Relaxed structures: P213 PtAl(110) on P63/mmc C(0001)

3 cells of PtAl(110) on 20 of C(0001), with [1-11] along [10-10]; the film is strained by +3.0% and +0.9% in the plane and −1.5% along its normal. The learned potential PET-MAD placed the film on the substrate, for up to three pairs of terminations. DFT then relaxed up to 6 Å on each side of the interface, with the rest of the substrate held and the rest of the film rigid, and the same atoms of each slab alone.

The interface (48 Al, 160 C and 48 Pt atoms), relaxed in r2SCAN+rVV10:
256
Lattice="-7.368 4.2539 0 -6.14 -10.6348 0 0 0 40.32" pbc="T T F"
C -6.159 -9.221 7.272
C -7.387 -8.512 7.272
C -4.931 -8.512 7.272
C -9.843 -7.094 7.272
C -7.387 -7.094 7.272
C -4.931 -7.094 7.272
C -11.071 -6.385 7.272
C -8.615 -6.386 7.272
C -6.159 -6.385 7.272
C -3.703 -6.385 7.272
C -11.071 -4.967 7.272
C -8.615 -4.967 7.272
C -6.159 -4.967 7.272
C -3.703 -4.967 7.272
C -9.843 -4.259 7.272
C -7.387 -4.259 7.272
C -4.931 -4.259 7.272
C -2.475 -4.259 7.272
C -9.843 -2.84 7.272
C -7.387 -2.84 7.272
C -4.931 -2.84 7.272
C -2.475 -2.84 7.272
C -8.615 -2.132 7.272
C -6.159 -2.132 7.272
C -3.703 -2.132 7.272
C -1.247 -2.132 7.272
C -8.615 -0.713 7.272
C -6.159 -0.713 7.272
C -3.703 -0.713 7.272
C -1.247 -0.713 7.272
C -7.387 -0.005 7.272
C -4.931 -0.005 7.272
C -2.475 -0.005 7.272
C -0.019 -0.005 7.272
C -7.387 1.414 7.272
C -4.931 1.414 7.272
C -2.475 1.413 7.272
C -6.159 2.122 7.272
C -3.703 2.122 7.272
C -6.159 3.541 7.272
C -7.374 -8.51 10.776
C -4.918 -8.51 10.776
C -8.602 -7.801 10.776
C -6.146 -7.801 10.776
C -11.058 -6.383 10.776
C -8.602 -6.383 10.776
C -6.146 -6.383 10.776
C -3.69 -6.383 10.776
C -12.286 -5.674 10.776
C -9.83 -5.674 10.776
C -7.374 -5.674 10.776
C -4.918 -5.674 10.776
C -9.83 -4.256 10.776
C -7.374 -4.256 10.776
C -4.918 -4.256 10.776
C -2.462 -4.256 10.776
C -11.058 -3.547 10.776
C -8.602 -3.547 10.776
C -6.146 -3.547 10.776
C -3.69 -3.547 10.776
C -8.602 -2.129 10.776
C -6.146 -2.129 10.776
C -3.69 -2.129 10.776
C -1.234 -2.129 10.776
C -9.83 -1.42 10.776
C -7.374 -1.42 10.776
C -4.918 -1.42 10.776
C -2.462 -1.42 10.776
C -7.374 -0.002 10.776
C -4.918 -0.002 10.776
C -2.462 -0.002 10.776
C -0.006 -0.002 10.776
C -8.602 0.707 10.776
C -6.146 0.707 10.776
C -3.69 0.707 10.776
C -1.234 0.707 10.776
C -6.146 2.125 10.776
C -3.69 2.125 10.776
C -7.374 2.834 10.776
C -4.918 2.834 10.776
C -8.506 -9.18 14.137
C -6.049 -9.179 14.139
C -9.732 -8.471 14.137
C -7.277 -8.473 14.139
C -12.19 -7.053 14.135
C -9.732 -7.053 14.139
C -7.279 -7.054 14.142
C -4.824 -7.052 14.143
C -13.417 -6.344 14.136
C -10.96 -6.346 14.138
C -8.504 -6.344 14.141
C -6.051 -6.344 14.143
C -10.962 -4.927 14.14
C -8.506 -4.926 14.141
C -6.051 -4.926 14.143
C -3.597 -4.925 14.142
C -12.188 -4.217 14.141
C -9.733 -4.218 14.142
C -7.277 -4.217 14.142
C -4.823 -4.215 14.141
C -9.735 -2.799 14.142
C -7.28 -2.798 14.141
C -4.823 -2.797 14.139
C -2.368 -2.798 14.135
C -10.962 -2.09 14.143
C -8.507 -2.09 14.141
C -6.051 -2.091 14.14
C -3.594 -2.089 14.137
C -8.507 -0.671 14.139
C -6.05 -0.672 14.137
C -3.595 -0.67 14.136
C -1.139 -0.671 14.135
C -9.735 0.036 14.139
C -7.277 0.037 14.137
C -4.822 0.037 14.137
C -2.365 0.037 14.135
C -7.279 1.456 14.135
C -4.821 1.455 14.136
C -8.506 2.164 14.136
C -6.048 2.163 14.135
C -6.105 -10.512 17.486
C -7.332 -9.806 17.504
C -9.787 -8.386 17.512
C -7.329 -8.388 17.523
C -4.877 -8.388 17.519
C -11.015 -7.68 17.489
C -8.556 -7.681 17.523
C -6.101 -7.677 17.531
C -11.018 -6.261 17.49
C -8.555 -6.261 17.514
C -6.102 -6.259 17.525
C -3.65 -6.262 17.525
C -12.244 -5.552 17.495
C -9.786 -5.553 17.513
C -7.327 -5.55 17.513
C -4.874 -5.551 17.521
C -9.789 -4.133 17.515
C -7.331 -4.132 17.505
C -4.875 -4.13 17.509
C -2.419 -4.135 17.497
C -11.015 -3.426 17.521
C -8.559 -3.426 17.51
C -6.105 -3.422 17.5
C -3.642 -3.422 17.491
C -8.562 -2.007 17.512
C -6.102 -2.005 17.5
C -3.645 -2.005 17.48
C -1.194 -2.008 17.474
C -9.789 -1.3 17.518
C -7.33 -1.301 17.511
C -4.872 -1.296 17.487
C -2.419 -1.297 17.48
C -7.332 0.117 17.5
C -4.874 0.122 17.499
C -2.421 0.119 17.497
C -8.558 0.826 17.48
C -6.102 0.827 17.499
C -3.645 0.83 17.507
C -6.103 2.246 17.48
C -7.33 2.956 17.472
Al -9.407 -6.033 20.586
Al -4.907 -3.914 20.584
Al -7.775 2.478 20.59
Al -6.676 -9.422 21.134
Pt -11.873 -6.572 21.098
Pt -7.373 -4.449 21.095
Al -9.539 -3.046 21.134
Pt -2.875 -2.323 21.098
Al -5.038 -0.916 21.138
Pt -4.649 -7.88 21.684
Pt -7.515 -1.499 21.686
Pt -3.011 0.626 21.685
Pt -7.696 -7.282 21.948
Pt -3.191 -5.157 21.948
Pt -6.06 1.227 21.95
Al -10.211 -7.851 22.58
Al -5.708 -5.724 22.582
Al -8.574 0.658 22.582
Pt -9.747 -5.109 22.85
Pt -5.244 -2.983 22.848
Pt -0.741 -0.853 22.852
Al -12.257 -5.557 23.364
Al -7.754 -3.431 23.363
Al -3.251 -1.305 23.365
Al -7.877 -9.239 23.747
Al -10.742 -2.858 23.746
Al -6.24 -0.732 23.747
Pt -5.894 -7.636 24.384
Al -8.143 -6.313 24.397
Al -3.64 -4.186 24.396
Pt -8.759 -1.256 24.384
Pt -4.257 0.871 24.384
Al -6.505 2.195 24.397
Pt -10.679 -6.786 24.989
Pt -6.176 -4.659 24.99
Pt -1.674 -2.532 24.99
Pt -6.28 -10.501 25.468
Pt -9.146 -4.121 25.467
Pt -4.644 -1.994 25.467
Pt -8.313 -8.299 26.076
Pt -3.811 -6.172 26.076
Al -11.661 -4.569 26.057
Al -7.159 -2.442 26.057
Al -2.656 -0.315 26.057
Pt -6.676 0.209 26.076
Al -6.334 -6.643 26.695
Al -9.199 -0.262 26.695
Al -4.697 1.864 26.695
Al -9.308 -6.103 27.137
Al -4.805 -3.976 27.137
Al -7.671 2.405 27.137
Al -6.722 -9.481 27.773
Pt -11.828 -6.576 27.751
Pt -7.326 -4.449 27.751
Al -9.588 -3.1 27.773
Pt -2.823 -2.322 27.751
Al -5.085 -0.973 27.773
Pt -4.745 -7.827 28.366
Pt -7.611 -1.446 28.366
Pt -3.108 0.681 28.366
Pt -7.733 -7.279 28.819
Pt -3.23 -5.152 28.819
Pt -6.096 1.229 28.819
Al -10.24 -7.729 29.463
Al -5.737 -5.602 29.463
Pt -9.762 -5.132 29.451
Pt -5.26 -3.005 29.451
Pt -0.757 -0.878 29.451
Al -8.603 0.779 29.463
Al -12.248 -5.621 30.083
Al -7.745 -3.494 30.083
Al -3.242 -1.367 30.083
Al -7.849 -9.281 30.457
Al -10.714 -2.9 30.457
Al -6.211 -0.773 30.457
Pt -5.894 -7.622 30.988
Pt -8.759 -1.241 30.988
Pt -4.257 0.886 30.988
Al -8.254 -6.232 31.298
Al -3.751 -4.105 31.298
Al -6.616 2.276 31.298
Pt -10.716 -6.766 31.921
Pt -6.213 -4.639 31.921
Pt -1.71 -2.512 31.921
Pt -6.224 -10.342 32.153
Pt -9.089 -3.961 32.153
Pt -4.586 -1.834 32.153
Al -11.584 -4.544 32.691
Al -7.082 -2.417 32.691
Al -2.579 -0.29 32.691
Pt -8.356 -8.381 32.75
Pt -3.854 -6.254 32.75
Pt -6.719 0.127 32.75
Al -6.347 -6.76 33.26
Al -9.212 -0.379 33.26
Al -4.71 1.748 33.26

The strained slab of P213 PtAl(110) alone (48 Al and 48 Pt atoms), relaxed in r2SCAN+rVV10:
96
Lattice="-7.368 4.2539 0 -6.14 -10.6348 0 0 0 25.92" pbc="T T F"
Al -9.411 -6.01 6.592
Al -4.909 -3.883 6.592
Al -7.774 2.498 6.592
Pt -11.88 -6.555 7.123
Pt -7.377 -4.428 7.123
Pt -2.875 -2.301 7.123
Al -6.673 -9.404 7.179
Al -9.538 -3.023 7.179
Al -5.036 -0.896 7.179
Pt -4.647 -7.862 7.751
Pt -7.513 -1.481 7.751
Pt -3.01 0.646 7.751
Pt -7.7 -7.261 8.003
Pt -3.198 -5.134 8.003
Pt -6.063 1.247 8.003
Al -10.215 -7.826 8.621
Al -5.712 -5.699 8.621
Al -8.578 0.682 8.621
Pt -9.738 -5.101 8.882
Pt -5.236 -2.974 8.882
Pt -0.733 -0.847 8.882
Al -12.249 -5.553 9.401
Al -7.746 -3.426 9.401
Al -3.243 -1.299 9.401
Al -7.87 -9.223 9.794
Al -10.735 -2.843 9.794
Al -6.233 -0.716 9.794
Pt -5.888 -7.624 10.434
Al -8.137 -6.298 10.44
Al -3.635 -4.171 10.44
Pt -8.754 -1.243 10.434
Pt -4.251 0.884 10.434
Al -6.5 2.209 10.44
Pt -10.671 -6.77 11.035
Pt -6.169 -4.643 11.034
Pt -1.666 -2.516 11.034
Pt -6.273 -10.488 11.507
Pt -9.139 -4.107 11.507
Pt -4.636 -1.98 11.507
Pt -8.306 -8.284 12.121
Pt -3.803 -6.156 12.121
Al -11.654 -4.553 12.101
Al -7.151 -2.426 12.101
Al -2.648 -0.299 12.101
Pt -6.668 0.224 12.121
Al -6.326 -6.628 12.739
Al -9.192 -0.247 12.739
Al -4.689 1.88 12.739
Al -9.3 -6.088 13.181
Al -4.798 -3.961 13.181
Al -7.663 2.42 13.181
Al -6.715 -9.465 13.818
Pt -11.821 -6.56 13.795
Pt -7.318 -4.433 13.795
Al -9.58 -3.084 13.818
Pt -2.815 -2.306 13.795
Al -5.077 -0.957 13.818
Pt -4.738 -7.811 14.411
Pt -7.603 -1.431 14.411
Pt -3.101 0.696 14.411
Pt -7.725 -7.263 14.863
Pt -3.223 -5.136 14.863
Pt -6.088 1.245 14.863
Al -10.233 -7.713 15.507
Al -5.73 -5.587 15.507
Pt -9.755 -5.116 15.495
Pt -5.252 -2.989 15.495
Pt -0.749 -0.862 15.495
Al -8.595 0.794 15.507
Al -12.24 -5.605 16.127
Al -7.737 -3.478 16.127
Al -3.235 -1.351 16.127
Al -7.841 -9.265 16.502
Al -10.706 -2.884 16.502
Al -6.204 -0.757 16.502
Pt -5.886 -7.607 17.032
Pt -8.752 -1.226 17.032
Pt -4.249 0.901 17.032
Al -8.246 -6.216 17.343
Al -3.744 -4.089 17.343
Al -6.609 2.292 17.343
Pt -10.708 -6.75 17.965
Pt -6.205 -4.624 17.965
Pt -1.703 -2.497 17.965
Pt -6.216 -10.326 18.198
Pt -9.081 -3.945 18.198
Pt -4.579 -1.818 18.198
Al -11.577 -4.528 18.735
Al -7.074 -2.401 18.735
Al -2.571 -0.274 18.735
Pt -8.349 -8.366 18.794
Pt -3.846 -6.239 18.794
Pt -6.711 0.142 18.794
Al -6.339 -6.744 19.305
Al -9.205 -0.363 19.305
Al -4.702 1.763 19.305

The interface (48 Al, 160 C and 48 Pt atoms), relaxed in r2SCAN+rVV10:
256
Lattice="-7.368 4.2539 0 -6.14 -10.6348 0 0 0 40.32" pbc="T T F"
C -6.159 -9.221 7.179
C -7.387 -8.512 7.179
C -4.931 -8.512 7.179
C -9.843 -7.094 7.179
C -7.387 -7.094 7.179
C -4.931 -7.094 7.179
C -11.071 -6.385 7.179
C -8.615 -6.386 7.179
C -6.159 -6.385 7.179
C -3.703 -6.385 7.179
C -11.071 -4.967 7.179
C -8.615 -4.967 7.179
C -6.159 -4.967 7.179
C -3.703 -4.967 7.179
C -9.843 -4.259 7.179
C -7.387 -4.259 7.179
C -4.931 -4.259 7.179
C -2.475 -4.259 7.179
C -9.843 -2.84 7.179
C -7.387 -2.84 7.179
C -4.931 -2.84 7.179
C -2.475 -2.84 7.179
C -8.615 -2.132 7.179
C -6.159 -2.132 7.179
C -3.703 -2.132 7.179
C -1.247 -2.132 7.179
C -8.615 -0.713 7.179
C -6.159 -0.713 7.179
C -3.703 -0.713 7.179
C -1.247 -0.713 7.179
C -7.387 -0.005 7.179
C -4.931 -0.005 7.179
C -2.475 -0.005 7.179
C -0.019 -0.005 7.179
C -7.387 1.414 7.179
C -4.931 1.414 7.179
C -2.475 1.413 7.179
C -6.159 2.122 7.179
C -3.703 2.122 7.179
C -6.159 3.541 7.179
C -7.374 -8.51 10.682
C -4.918 -8.51 10.682
C -8.602 -7.801 10.682
C -6.146 -7.801 10.682
C -11.058 -6.383 10.682
C -8.602 -6.383 10.682
C -6.146 -6.383 10.682
C -3.69 -6.383 10.682
C -12.286 -5.674 10.682
C -9.83 -5.674 10.682
C -7.374 -5.674 10.682
C -4.918 -5.674 10.682
C -9.83 -4.256 10.682
C -7.374 -4.256 10.682
C -4.918 -4.256 10.682
C -2.462 -4.256 10.682
C -11.058 -3.547 10.682
C -8.602 -3.547 10.682
C -6.146 -3.547 10.682
C -3.69 -3.547 10.682
C -8.602 -2.129 10.682
C -6.146 -2.129 10.682
C -3.69 -2.129 10.682
C -1.234 -2.129 10.682
C -9.83 -1.42 10.682
C -7.374 -1.42 10.682
C -4.918 -1.42 10.682
C -2.462 -1.42 10.682
C -7.374 -0.002 10.682
C -4.918 -0.002 10.682
C -2.462 -0.002 10.682
C -0.006 -0.002 10.682
C -8.602 0.707 10.682
C -6.146 0.707 10.682
C -3.69 0.707 10.682
C -1.234 0.707 10.682
C -6.146 2.125 10.682
C -3.69 2.125 10.682
C -7.374 2.834 10.682
C -4.918 2.834 10.682
C -8.491 -9.175 14.084
C -6.038 -9.174 14.085
C -9.716 -8.464 14.087
C -7.263 -8.464 14.085
C -12.178 -7.05 14.084
C -9.723 -7.045 14.086
C -7.266 -7.046 14.087
C -4.812 -7.049 14.092
C -13.403 -6.338 14.084
C -10.951 -6.339 14.084
C -8.493 -6.339 14.09
C -6.037 -6.339 14.088
C -10.949 -4.92 14.083
C -8.493 -4.921 14.093
C -6.039 -4.92 14.092
C -3.582 -4.918 14.092
C -12.176 -4.213 14.089
C -9.72 -4.212 14.082
C -7.265 -4.209 14.093
C -4.81 -4.21 14.093
C -9.727 -2.793 14.086
C -7.267 -2.789 14.091
C -4.81 -2.792 14.092
C -2.357 -2.795 14.09
C -10.953 -2.083 14.092
C -8.497 -2.086 14.089
C -6.036 -2.083 14.089
C -3.581 -2.084 14.093
C -8.493 -0.667 14.089
C -6.039 -0.665 14.086
C -3.582 -0.666 14.092
C -1.123 -0.667 14.084
C -9.719 0.041 14.091
C -7.265 0.042 14.089
C -4.809 0.042 14.084
C -2.351 0.04 14.087
C -7.267 1.461 14.089
C -4.805 1.461 14.084
C -8.495 2.167 14.084
C -6.035 2.166 14.087
C -6.096 -10.518 17.463
C -7.321 -9.806 17.459
C -9.777 -8.396 17.487
C -7.321 -8.389 17.489
C -4.865 -8.389 17.473
C -11.003 -7.687 17.476
C -8.55 -7.686 17.491
C -6.091 -7.684 17.495
C -11.003 -6.267 17.472
C -8.551 -6.269 17.49
C -6.093 -6.267 17.513
C -3.639 -6.262 17.498
C -12.231 -5.554 17.474
C -9.776 -5.558 17.462
C -7.321 -5.564 17.512
C -4.866 -5.557 17.517
C -9.783 -4.139 17.454
C -7.324 -4.142 17.511
C -4.865 -4.139 17.517
C -2.41 -4.138 17.508
C -11.007 -3.426 17.466
C -8.552 -3.43 17.48
C -6.092 -3.433 17.499
C -3.637 -3.43 17.518
C -8.553 -2.012 17.476
C -6.097 -2.013 17.471
C -3.643 -2.008 17.514
C -1.179 -2.014 17.485
C -9.777 -1.302 17.496
C -7.324 -1.304 17.474
C -4.872 -1.299 17.471
C -2.407 -1.303 17.496
C -7.321 0.114 17.481
C -4.868 0.118 17.47
C -2.409 0.118 17.469
C -8.548 0.821 17.492
C -6.094 0.825 17.472
C -3.637 0.823 17.479
C -6.094 2.242 17.47
C -7.321 2.95 17.466
Pt -12.431 -6.307 20.477
Pt -7.917 -4.189 20.476
Pt -3.422 -2.064 20.468
Al -10.342 -4.72 20.936
Al -5.845 -2.59 20.932
Al -1.348 -0.465 20.938
Pt -7.032 -8.537 21.059
Pt -9.895 -2.158 21.059
Pt -5.393 -0.028 21.061
Al -5.04 -6.823 21.425
Al -7.904 -0.441 21.42
Al -3.405 1.685 21.42
Al -7.961 -6.32 21.788
Al -3.457 -4.191 21.786
Al -6.324 2.191 21.788
Pt -10.415 -6.767 22.452
Pt -5.907 -4.639 22.454
Pt -8.777 1.74 22.453
Al -12.792 -5.399 22.687
Al -8.287 -3.274 22.684
Al -3.784 -1.149 22.679
Pt -10.862 -3.749 23.291
Pt -6.358 -1.622 23.29
Pt -1.858 0.506 23.292
Pt -6.409 -7.454 23.646
Pt -9.272 -1.074 23.644
Pt -4.771 1.052 23.645
Al -8.929 -7.92 24.236
Al -4.423 -5.793 24.237
Pt -8.428 -5.304 24.24
Pt -3.925 -3.176 24.24
Al -7.289 0.587 24.236
Pt -6.791 3.204 24.241
Al -10.942 -5.797 24.876
Al -6.44 -3.67 24.875
Al -1.938 -1.543 24.875
Al -6.546 -9.475 25.339
Al -9.411 -3.094 25.338
Al -4.908 -0.968 25.337
Pt -4.592 -7.827 25.94
Pt -7.457 -1.446 25.94
Pt -2.954 0.681 25.94
Al -6.854 -6.478 25.962
Al -9.719 -0.097 25.962
Al -5.216 2.03 25.962
Pt -9.384 -6.951 26.595
Pt -4.881 -4.824 26.595
Pt -7.747 1.556 26.595
Pt -12.346 -6.426 27.008
Pt -7.844 -4.299 27.008
Pt -3.341 -2.172 27.008
Al -10.36 -4.757 27.637
Al -5.857 -2.63 27.637
Al -1.355 -0.503 27.637
Pt -7.012 -8.487 27.657
Pt -9.877 -2.106 27.657
Pt -5.374 0.021 27.657
Al -5.02 -6.829 28.262
Al -7.885 -0.449 28.262
Al -3.382 1.678 28.262
Al -8.007 -6.258 28.713
Al -3.504 -4.131 28.713
Al -6.369 2.25 28.713
Pt -10.509 -6.739 29.359
Al -12.773 -5.424 29.372
Pt -6.006 -4.612 29.359
Al -8.27 -3.297 29.372
Pt -1.504 -2.485 29.359
Al -3.767 -1.17 29.372
Pt -10.792 -3.775 29.957
Pt -6.289 -1.648 29.957
Pt -1.786 0.479 29.957
Pt -6.435 -7.504 30.322
Pt -9.301 -1.123 30.322
Pt -4.798 1.004 30.322
Al -8.903 -7.956 30.899
Al -4.4 -5.829 30.899
Al -7.266 0.552 30.899
Pt -8.399 -5.225 31.135
Pt -3.896 -3.099 31.135
Pt -6.761 3.282 31.135
Al -10.974 -5.729 31.828
Al -6.472 -3.602 31.828
Al -1.969 -1.476 31.828
Al -6.536 -9.483 32.155
Al -9.402 -3.102 32.155
Al -4.899 -0.975 32.155
Pt -4.618 -7.785 32.561
Pt -7.484 -1.404 32.561
Pt -2.981 0.723 32.561
Al -6.848 -6.495 32.709
Al -9.713 -0.114 32.709
Al -5.211 2.013 32.709
Pt -9.339 -7.126 33.1
Pt -4.836 -4.999 33.1
Pt -7.701 1.382 33.1

The strained slab of P213 PtAl(110) alone (48 Al and 48 Pt atoms), relaxed in r2SCAN+rVV10:
96
Lattice="-7.368 4.2539 0 -6.14 -10.6348 0 0 0 25.92" pbc="T T F"
Pt -12.44 -6.323 6.663
Pt -7.938 -4.195 6.663
Pt -3.435 -2.069 6.663
Al -10.368 -4.727 7.058
Al -5.866 -2.6 7.058
Al -1.363 -0.473 7.058
Pt -7.019 -8.552 7.232
Pt -9.884 -2.171 7.232
Pt -5.381 -0.044 7.232
Al -5.033 -6.827 7.596
Al -7.899 -0.446 7.596
Al -3.396 1.681 7.596
Al -7.956 -6.331 7.955
Al -3.453 -4.204 7.955
Al -6.318 2.177 7.955
Pt -10.408 -6.766 8.612
Pt -5.906 -4.64 8.612
Pt -8.771 1.741 8.612
Al -12.79 -5.408 8.863
Al -8.287 -3.281 8.863
Al -3.784 -1.154 8.863
Pt -10.863 -3.76 9.451
Pt -6.361 -1.633 9.451
Pt -1.858 0.494 9.451
Pt -6.408 -7.466 9.814
Pt -9.274 -1.086 9.814
Pt -4.771 1.041 9.814
Al -8.925 -7.932 10.4
Al -4.423 -5.805 10.4
Pt -8.425 -5.312 10.405
Pt -3.923 -3.185 10.405
Al -7.288 0.576 10.4
Pt -6.788 3.196 10.405
Al -10.935 -5.808 11.04
Al -6.433 -3.681 11.04
Al -1.93 -1.554 11.04
Al -6.545 -9.488 11.505
Al -9.41 -3.107 11.505
Al -4.908 -0.98 11.505
Pt -4.588 -7.839 12.104
Al -6.849 -6.49 12.127
Pt -7.453 -1.458 12.104
Al -9.715 -0.109 12.127
Pt -2.95 0.669 12.104
Al -5.212 2.018 12.127
Pt -9.38 -6.963 12.759
Pt -4.877 -4.836 12.759
Pt -7.743 1.545 12.759
Pt -12.342 -6.437 13.172
Pt -7.84 -4.31 13.172
Pt -3.337 -2.183 13.172
Pt -7.008 -8.498 13.821
Al -10.356 -4.768 13.801
Al -5.853 -2.641 13.801
Pt -9.873 -2.118 13.821
Al -1.35 -0.514 13.801
Pt -5.37 0.009 13.821
Al -5.016 -6.841 14.426
Al -7.881 -0.46 14.426
Al -3.378 1.667 14.426
Al -8.003 -6.269 14.877
Al -3.5 -4.143 14.877
Al -6.365 2.238 14.877
Pt -10.505 -6.751 15.523
Al -12.769 -5.435 15.536
Pt -6.002 -4.624 15.523
Al -8.266 -3.308 15.536
Pt -1.5 -2.497 15.523
Al -3.763 -1.181 15.536
Pt -10.787 -3.787 16.122
Pt -6.285 -1.66 16.122
Pt -1.782 0.467 16.122
Pt -6.431 -7.516 16.486
Pt -9.297 -1.135 16.486
Pt -4.794 0.992 16.486
Al -8.899 -7.967 17.063
Al -4.396 -5.84 17.063
Al -7.262 0.541 17.063
Pt -8.395 -5.237 17.299
Pt -3.892 -3.11 17.299
Pt -6.757 3.271 17.299
Al -10.97 -5.741 17.992
Al -6.468 -3.614 17.992
Al -1.965 -1.487 17.992
Al -6.532 -9.494 18.319
Al -9.398 -3.113 18.319
Al -4.895 -0.986 18.319
Pt -4.614 -7.797 18.725
Pt -7.48 -1.416 18.725
Pt -2.977 0.711 18.725
Al -6.844 -6.506 18.873
Al -9.709 -0.126 18.873
Al -5.206 2.002 18.873
Pt -9.335 -7.138 19.264
Pt -4.832 -5.011 19.264
Pt -7.697 1.37 19.264

The strained slab of P213 PtAl(110) alone (48 Al and 48 Pt atoms), relaxed in r2SCAN+rVV10:
96
Lattice="-7.368 4.2539 0 -6.14 -10.6348 0 0 0 25.6" pbc="T T F"
Al -6.942 -9.149 6.533
Al -7.351 -4.187 6.533
Al -7.761 0.776 6.533
Pt -9.16 -7.989 6.66
Pt -9.569 -3.026 6.66
Pt -2.611 -2.317 6.66
Pt -6.596 -6.568 7.107
Pt -7.005 -1.605 7.107
Pt -7.414 3.357 7.107
Pt -11.97 -4.601 7.444
Pt -5.011 -3.892 7.444
Pt -5.42 1.071 7.444
Al -11.148 -7.03 7.89
Al -4.189 -6.321 7.89
Al -4.599 -1.358 7.89
Pt -9.123 -5.357 8.091
Pt -9.533 -0.394 8.09
Pt -2.574 0.315 8.091
Al -8.181 -7.668 8.796
Al -8.591 -2.705 8.796
Al -1.632 -1.996 8.796
Al -6.224 -10.014 9.141
Al -6.634 -5.051 9.141
Al -7.043 -0.088 9.141
Pt -5.8 -7.459 9.804
Al -10.883 -4.539 9.755
Al -3.925 -3.83 9.755
Pt -6.209 -2.497 9.804
Al -4.334 1.133 9.755
Pt -6.618 2.466 9.804
Pt -10.044 -6.962 10.381
Pt -10.454 -1.999 10.381
Pt -3.495 -1.29 10.381
Pt -8.083 -9.281 10.818
Pt -8.492 -4.318 10.818
Pt -8.901 0.645 10.818
Al -7.634 -6.704 11.462
Pt -12.527 -5.67 11.48
Pt -5.569 -4.961 11.48
Al -8.043 -1.742 11.462
Al -1.085 -1.032 11.462
Pt -5.978 0.002 11.48
Al -4.714 -7.38 12.077
Al -5.123 -2.418 12.077
Al -5.532 2.545 12.077
Al -10.127 -5.432 12.519
Al -3.168 -4.723 12.519
Al -3.578 0.24 12.519
Pt -9.276 -7.851 13.133
Pt -9.685 -2.888 13.133
Pt -2.727 -2.179 13.133
Al -6.977 -9.136 13.155
Al -7.386 -4.173 13.155
Al -7.796 0.79 13.155
Pt -6.531 -6.601 13.787
Pt -6.94 -1.638 13.787
Pt -7.349 3.325 13.787
Pt -11.947 -4.656 14.179
Pt -4.988 -3.947 14.179
Pt -5.397 1.016 14.179
Al -11.083 -7.047 14.814
Al -4.124 -6.338 14.814
Pt -9.025 -5.316 14.847
Al -4.533 -1.375 14.814
Pt -9.434 -0.353 14.847
Pt -2.476 0.356 14.847
Al -8.201 -7.753 15.481
Al -8.61 -2.791 15.481
Al -1.652 -2.082 15.481
Al -6.24 -9.993 15.884
Al -6.649 -5.031 15.884
Al -7.059 -0.068 15.884
Pt -5.795 -7.489 16.448
Pt -6.204 -2.527 16.448
Pt -6.613 2.436 16.448
Al -10.825 -4.511 16.473
Al -3.866 -3.802 16.473
Al -4.275 1.161 16.473
Pt -9.973 -6.963 17.225
Pt -10.382 -2 17.225
Pt -3.424 -1.291 17.225
Pt -8.027 -9.134 17.73
Pt -8.436 -4.171 17.73
Pt -8.846 0.792 17.73
Al -7.601 -6.605 18.111
Al -8.01 -1.643 18.111
Al -1.052 -0.934 18.111
Pt -12.536 -5.652 18.267
Pt -5.578 -4.943 18.267
Pt -5.987 0.02 18.267
Al -4.777 -7.363 18.719
Al -5.186 -2.4 18.719
Al -5.595 2.563 18.719
Al -10.237 -5.146 19.049
Al -3.278 -4.437 19.049
Al -3.688 0.525 19.049
